Relaxed structures: I4/mmm In(001) on Pnma Ru2Si(001)

8 cells of In(001) on 4 of Ru2Si(001), with [010] along [1-10]; the film is strained by +0.1% and −3.8% in the plane and +4.2% along its normal. The learned potential PET-MAD placed the film on the substrate, for up to three pairs of terminations. DFT then relaxed up to 6 Å on each side of the interface, with the rest of the substrate held and the rest of the film rigid, and the same atoms of each slab alone.

The strained slab of I4/mmm In(001) alone (In40), relaxed in r2SCAN+rVV10:
40
Lattice="4.0035 5.2604 0 -12.0105 5.2604 0 0 0 23.04" pbc="T T F"
In -11.059 6.196 6.649
In -1.544 2.917 6.653
In -8.55 4.231 6.653
In -4.058 4.878 6.653
In 0.458 5.546 6.651
In -6.548 6.863 6.651
In -2.054 7.506 6.651
In -9.059 8.825 6.654
In -1.297 0.61 9.067
In -3.803 2.579 9.068
In 0.703 3.24 9.069
In -6.305 4.553 9.069
In -1.801 5.209 9.068
In -8.803 6.531 9.067
In -4.302 7.183 9.068
In -6.8 9.161 9.069
In -1.518 2.881 11.52
In -8.525 4.196 11.52
In -4.021 4.853 11.52
In 0.483 5.511 11.52
In -11.027 6.168 11.52
In -6.523 6.826 11.52
In -2.019 7.483 11.52
In -9.025 8.799 11.52
In -1.27 0.574 13.934
In -3.772 2.546 13.934
In 0.732 3.204 13.934
In -6.274 4.519 13.934
In -1.77 5.176 13.934
In -8.776 6.492 13.934
In -4.272 7.149 13.934
In -6.775 9.122 13.934
In -1.52 2.879 16.359
In -8.526 4.194 16.359
In -4.022 4.851 16.359
In 0.482 5.509 16.359
In -11.028 6.167 16.359
In -6.524 6.824 16.359
In -2.02 7.482 16.359
In -9.027 8.797 16.359
